Relaxed point defects in LaNi2 (P6/mmm)

Each is one defect in a periodic cell, named by the atoms that it adds and removes. Nearby atoms may have rearranged, and its site needn't be the most stable one. Unless it was free, the lattice is the bulk crystal's, which may come from another functional.

One La vacancy (La15Ni32), relaxed in r2SCAN:
47
Lattice="-8.0848 7.0016 0 0 -7.0016 -8.115 -16.1696 -14.0033 -16.23" pbc="T T T"
Ni -16.17 -18.688 -22.272
Ni -22.242 -12.844 -22.271
La -14.162 -17.504 -20.288
Ni -14.156 -15.163 -18.305
Ni -18.183 -12.843 -18.305
Ni -14.156 -12.843 -18.305
Ni -16.17 -11.685 -18.302
Ni -20.205 -11.671 -18.245
Ni -20.219 -9.334 -18.245
La -12.203 -14.003 -16.23
La -18.16 -10.573 -16.23
La -14.179 -10.573 -16.23
Ni -12.134 -11.671 -14.215
Ni -8.085 -11.658 -14.21
Ni -16.17 -9.347 -14.21
Ni -12.12 -9.334 -14.215
Ni -18.196 -8.17 -14.236
Ni -14.144 -8.17 -14.236
Ni -18.196 -5.833 -14.236
Ni -14.144 -5.833 -14.236
La -10.092 -10.502 -12.173
La -6.077 -10.502 -12.173
La -16.17 -7.002 -12.2
La -12.127 -7.002 -12.173
La -8.085 -7.002 -12.145
Ni -10.111 -8.17 -10.109
Ni -6.059 -8.17 -10.109
Ni -10.111 -5.833 -10.109
Ni -6.059 -5.833 -10.109
Ni -12.134 -4.669 -10.13
Ni -8.085 -4.657 -10.135
Ni -16.17 -2.345 -10.135
Ni -12.12 -2.332 -10.13
La -8.085 -7.002 -8.115
La -3.967 -7.002 -8.115
La -10.075 -3.431 -8.115
La -6.094 -3.431 -8.115
Ni -4.035 -4.669 -6.1
Ni -4.05 -2.332 -6.1
Ni -8.085 -2.317 -6.043
Ni -10.097 -1.159 -6.041
Ni -6.072 -1.159 -6.041
Ni -10.097 1.159 -6.041
La -2.008 -3.501 -4.058
La -4.042 0 -4.058
Ni -2.013 -1.16 -2.075
Ni -8.085 4.684 -2.072

One Ni vacancy (La16Ni31, net moment 1.7 μB), relaxed in r2SCAN:
47
Lattice="-8.0848 7.0016 0 0 -7.0016 -8.115 -16.1696 -14.0033 -16.23" pbc="T T T"
Ni -22.145 -12.877 -22.316
La -14.15 -17.504 -20.332
La -20.222 -13.999 -20.298
La -16.17 -14.014 -20.286
Ni -14.152 -15.173 -18.26
Ni -20.212 -11.665 -18.259
Ni -20.212 -9.336 -18.259
Ni -18.186 -12.835 -18.226
Ni -14.153 -12.835 -18.226
Ni -16.17 -11.671 -18.185
La -18.189 -10.502 -16.186
La -14.15 -10.502 -16.186
La -20.222 -6.997 -16.219
La -16.17 -7.012 -16.232
Ni -12.09 -11.656 -14.201
Ni -8.085 -11.682 -14.201
Ni -12.11 -9.329 -14.201
Ni -16.17 -9.23 -14.201
Ni -18.215 -8.149 -14.201
Ni -14.124 -8.149 -14.201
Ni -18.178 -5.83 -14.201
Ni -14.161 -5.83 -14.201
La -12.117 -6.997 -12.183
La -18.188 -3.504 -12.16
La -14.151 -3.504 -12.16
Ni -10.101 -5.833 -10.177
Ni -6.068 -5.833 -10.177
Ni -8.085 -4.669 -10.218
Ni -10.102 -8.171 -10.142
Ni -6.067 -8.171 -10.142
Ni -12.127 -4.664 -10.144
Ni -16.17 -2.338 -10.127
Ni -12.127 -2.334 -10.144
La -10.103 -3.504 -8.128
La -6.066 -3.504 -8.128
La -12.117 0.004 -8.104
La -8.085 0.005 -8.068
Ni -4.08 -4.654 -6.086
Ni -8.085 -2.37 -6.086
Ni -4.06 -2.328 -6.086
Ni -10.094 -1.197 -6.086
Ni -6.076 -1.197 -6.086
Ni -10.194 1.126 -6.086
La -2.02 -3.5 -4.102
La -8.085 0.005 -4.105
Ni -2.017 -1.169 -2.03
Ni -8.085 4.664 -2.045
